Relaxed surfaces of Cu2CdGe3S8 (P1)

Miller indices refer to the conventional cell with roughly a = 7.6 Å, b = 6.5 Å, c = 6.1 Å, alpha = 90.0°, beta = 90.0°, gamma = 90.0°. A slab's termination, or an adsorbate's site, needn't be the most stable one. Unless it was free, the lattice is the bulk crystal's, which may come from another functional.

A (1-10) slab (3 Cd, 6 Cu, 9 Ge and 24 S atoms), relaxed in r2SCAN with the first 14 atoms held:
42
Lattice="6.1459 0 0 0.024 9.8788 0 0 0 28.3409" pbc="T T F"
S 0.728 2.634 12.065
Cu 3.01 2.727 12.256
Cd 6.143 4.963 12.623
S 3.614 4.933 12.681
Ge 3.116 9.23 13.402
S 0.839 9.191 13.492
Ge 0.102 1.484 13.793
S 3.901 1.388 13.898
Ge 2.969 5.715 14.618
S 0.812 5.919 14.779
S 3.903 7.814 15.003
S 0.821 2.293 15.689
Cu 0.014 4.387 16.275
S 3.875 4.354 16.262
S 0.834 6.698 7.16
S 3.6 9.138 7.868
Cu 2.879 6.998 8.097
Ge 3.21 3.304 8.23
Cd 6.043 8.723 8.179
S 0.896 3.442 8.714
Ge 0.126 5.48 8.904
S 3.99 5.381 9.093
Ge 2.987 0.099 9.843
S 0.796 0.29 9.911
S 3.907 2.085 10.229
S 0.814 6.496 10.762
S 3.859 8.491 11.408
Cu 6.157 8.583 11.379
S 0.769 8.343 17.031
Cu 3.052 8.432 17.157
S 3.576 0.762 17.491
Cd 6.106 0.836 17.581
Ge 3.137 4.997 18.298
S 0.847 4.945 18.354
Ge 0.144 7.103 18.722
S 3.936 7.054 18.78
Ge 3.075 1.449 19.542
S 0.847 1.649 19.838
S 3.909 3.585 19.801
Cu 6.018 9.684 20.604
S 0.864 7.766 20.663
S 4.003 0.45 21.233

A (1-10) slab (6 Cd, 12 Cu, 18 Ge and 48 S atoms), relaxed in r2SCAN with the first 34 atoms held:
84
Lattice="9.8789 0 0 -0.0298 12.2917 0 0 0 29.0199" pbc="T T F"
S 6.48 5.328 11.492
S 6.465 11.474 11.492
S 8.548 2.279 12.065
Cu 8.572 6.141 12.079
S 8.533 8.425 12.065
Cu 8.557 12.287 12.079
S 2.621 5.424 12.744
S 2.606 11.57 12.744
Cu 2.719 3.143 12.935
Cu 2.704 9.289 12.935
Cd 4.963 0.015 13.302
Cd 4.948 6.161 13.302
S 4.927 2.544 13.36
S 4.912 8.689 13.36
Ge 9.223 3.053 14.081
Ge 9.208 9.199 14.081
S 9.178 5.329 14.171
S 9.163 11.475 14.171
Ge 1.469 6.047 14.472
Ge 1.454 12.193 14.472
S 1.383 2.249 14.577
S 1.368 8.394 14.577
Ge 5.707 3.191 15.296
Ge 5.692 9.337 15.296
S 5.906 5.348 15.458
S 5.891 11.494 15.458
S 7.809 2.262 15.682
S 7.794 8.408 15.682
S 2.28 5.33 16.368
S 2.265 11.476 16.368
S 4.348 2.281 16.941
S 4.333 8.427 16.941
Cu 4.372 6.143 16.954
Cu 4.357 12.289 16.954
S 2.774 2.403 7.17
S 6.693 5.314 7.855
S 6.661 11.472 7.86
Cu 2.938 0.465 8.023
S 9.102 2.559 8.516
S 9.109 8.715 8.518
Cd 8.754 0.113 8.826
Cu 6.987 3.279 8.797
Cd 8.739 6.27 8.818
Ge 3.242 8.917 8.804
Cu 6.96 9.405 8.768
Ge 3.437 3.03 9.125
S 3.446 5.276 9.349
S 3.443 11.297 9.477
Ge 5.522 6.021 9.617
Ge 5.496 12.155 9.629
S 5.333 8.286 9.758
S 5.426 2.182 9.881
Ge 0.081 3.17 10.468
Ge 0.099 9.287 10.489
S 0.279 5.349 10.573
S 0.257 11.482 10.577
S 2.104 2.26 10.871
S 2.09 8.385 10.866
S 8.311 5.424 17.713
S 8.309 11.557 17.675
Cu 8.345 3.152 17.812
Cu 8.423 9.279 17.834
Cd 0.768 6.289 18.171
S 0.77 8.772 18.2
S 0.571 2.368 18.267
Cd 0.815 12.036 18.403
Ge 5.098 3.045 18.924
S 4.931 5.31 19.023
Ge 4.984 9.166 18.984
S 4.944 11.443 19.031
Ge 7.083 6.051 19.422
S 7.069 2.214 19.474
S 7.053 8.391 19.456
Ge 7.149 12.081 19.474
Ge 1.788 3.313 19.712
Ge 1.505 9.202 20.28
S 3.578 2.21 20.373
S 1.664 5.329 20.46
S 3.616 8.275 20.451
S 1.638 11.352 20.615
Cu 9.638 6.255 21.235
S 7.908 11.558 21.343
S 7.678 5.344 21.375
S 0.455 8.207 21.908

A (101) slab (3 Cd, 6 Cu, 9 Ge and 24 S atoms), relaxed in r2SCAN with the first 19 atoms held:
42
Lattice="6.435 0 0 0.0242 9.6921 0 0 0 29.1774" pbc="T T F"
S 1.164 1.603 11.722
S 5.453 6.257 11.936
Cu 2.284 3.491 12.495
Cu 4.264 8.182 12.465
S 2.129 7.536 12.961
S 4.4 2.878 13.15
Cd 1.096 0.009 13.685
Ge 5.355 4.833 13.713
S 1.055 4.352 14.341
S 5.184 9.189 14.341
Ge 2.135 6.366 14.792
Ge 4.254 1.384 14.96
S 4.268 5.755 15.468
S 2.193 1.186 15.603
S 1.177 7.39 16.468
S 5.442 2.352 16.682
Cu 4.252 4.278 17.211
Cu 2.297 9.278 17.241
S 2.117 3.631 17.707
S 5.415 0.327 7.244
S 2.055 1.585 8.163
Cu 4.264 1.909 8.198
S 4.526 6.754 8.407
Ge 5.383 8.745 8.979
Cd 1.126 3.527 9.374
S 5.11 3.432 9.542
S 0.963 8.197 9.809
Ge 2.053 0.414 10.066
Ge 4.284 5.379 10.154
S 4.213 9.632 10.741
S 2.216 5.135 10.846
S 4.411 8.644 17.716
Ge 5.311 0.888 18.421
Cd 1.079 5.802 18.461
S 1.012 0.396 19.023
S 5.106 5.281 19.093
Ge 2.14 2.38 19.54
Ge 4.384 7.288 19.648
S 4.219 1.687 20.157
S 2.295 7.142 20.424
Cu 2.054 5.119 21.002
S 1.359 3.154 21.4

A (110) slab (3 Cd, 6 Cu, 9 Ge and 24 S atoms), relaxed in r2SCAN with the first 14 atoms held:
42
Lattice="6.1459 0 0 -0.0002 9.8624 0 0 0 28.0229" pbc="T T F"
S 0.728 5.485 12.137
Cu 3.01 5.687 12.074
S 3.891 3.494 12.339
S 0.821 9.016 13.017
Ge 0.102 7.021 13.533
S 3.901 7.11 13.643
S 0.8 2.988 14.18
Ge 2.957 2.798 14.357
Cd 6.131 0.713 14.801
S 3.602 0.766 14.839
Ge 3.092 6.314 15.583
S 0.815 6.398 15.635
Cu 0.002 4.238 15.918
S 3.863 4.22 15.949
S 0.813 1.299 7.114
Cu 2.922 1.183 7.681
S 4.022 9.158 7.659
S 0.809 4.707 8.024
Ge 0.195 2.746 8.604
S 3.947 2.881 8.793
S 0.847 8.642 9.336
Ge 3.063 8.501 9.503
Cd 0.048 6.284 9.776
S 3.654 6.437 10.019
Ge 3.11 2.077 10.734
S 0.836 2.156 10.763
Cu 0.006 9.856 11.042
S 3.856 0.022 11.243
Cu 2.973 0.003 16.94
S 0.701 9.687 17.043
S 3.834 7.664 17.25
S 0.907 3.366 17.836
Ge 0.011 1.413 18.387
S 3.884 1.494 18.393
Cd 5.825 4.958 19.199
Ge 2.967 7.015 19.344
S 0.79 7.148 19.441
S 3.518 5.005 19.927
Cu 5.932 8.868 20.349
S 0.786 0.985 20.461
Ge 3.24 0.999 20.624
S 3.8 8.544 20.788

A (100) slab (2 Cd, 4 Cu, 6 Ge and 16 S atoms), relaxed in r2SCAN with the first 14 atoms held:
28
Lattice="6.1459 0 0 -0.0121 6.435 0 0 0 27.7668" pbc="T T F"
Ge 0.09 4.254 11.193
S 3.889 4.396 11.197
Cu 2.998 2.278 11.255
S 0.717 2.194 11.45
S 0.803 5.443 13.035
S 3.879 1.051 13.092
Ge 3.08 5.349 13.064
S 0.788 2.119 14.675
Ge 2.945 2.129 14.934
S 3.851 4.264 14.892
Cu 6.136 4.252 14.858
Cd 6.119 1.109 16.806
S 3.591 1.172 16.79
S 0.797 5.174 16.827
S 3.922 4.152 6.994
S 0.888 2.112 7.061
Ge 2.895 2.511 7.772
Cu 5.928 3.901 7.865
Cd 6.117 1.135 9.24
S 3.568 1.137 9.315
S 0.828 5.184 9.362
Ge 0.074 4.274 18.677
S 3.88 4.198 18.784
Cu 2.937 2.022 18.877
S 0.635 2.198 19.004
Ge 2.909 5.891 19.835
S 0.837 5.48 20.421
S 3.902 1.059 20.714
